Relaxed structures from a DFT study of a free-standing (001) film of 3 cation layers cut from polar orthorhombic (Pca21) ZrO2; polar axis c, bare, faces named by its polarization as cut

They can include metastable forms, forms that only their symmetry keeps from distorting, and reference structures, such as a clean host or a free molecule. Many lattices were held, and may come from another functional. Learned potentials proposed many of the starting structures, and made any amorphous part.

A film (12 O and 6 Zr atoms), relaxed in r2SCAN+rVV10:
18
Lattice="5.0622 0 0 0 5.2732 0 0 0 21.5" pbc="T T F"
O 2.005 1.217 7.017
O 4.793 3.781 7.356
Zr 3.211 2.513 7.932
Zr 0.875 5.204 8.164
O 4.442 1.182 8.683
O 2.453 4.106 9.077
O 2.076 1.555 9.596
O 0.125 4.434 10.128
Zr 3.525 0.348 10.497
Zr 1.279 2.965 10.933
O 4.745 1.75 11.293
O 2.926 4.056 11.832
O 2.316 1.363 12.184
O 0.598 3.643 12.904
Zr 3.972 2.406 13.184
Zr 2.14 4.952 13.531
O 3.946 0.68 14.074
O 2.91 3.468 14.483

A film (12 O and 6 Zr atoms), relaxed in r2SCAN+rVV10:
18
Lattice="5.0622 0 0 0 5.2732 0 0 0 21.2" pbc="T T F"
O 0.469 1.113 6.993
O 3 3.75 6.993
Zr 4.319 2.402 7.868
Zr 1.787 5.039 7.868
O 2.884 1.257 8.72
O 0.352 3.894 8.72
O 0.141 1.536 9.725
O 2.671 4.172 9.725
Zr 3.797 0.393 10.6
Zr 1.266 3.03 10.601
O 2.395 1.539 11.476
O 4.926 4.176 11.476
O 4.717 1.266 12.478
O 2.186 3.902 12.478
Zr 3.284 2.413 13.33
Zr 0.753 5.05 13.33
O 2.071 1.125 14.207
O 4.602 3.762 14.207
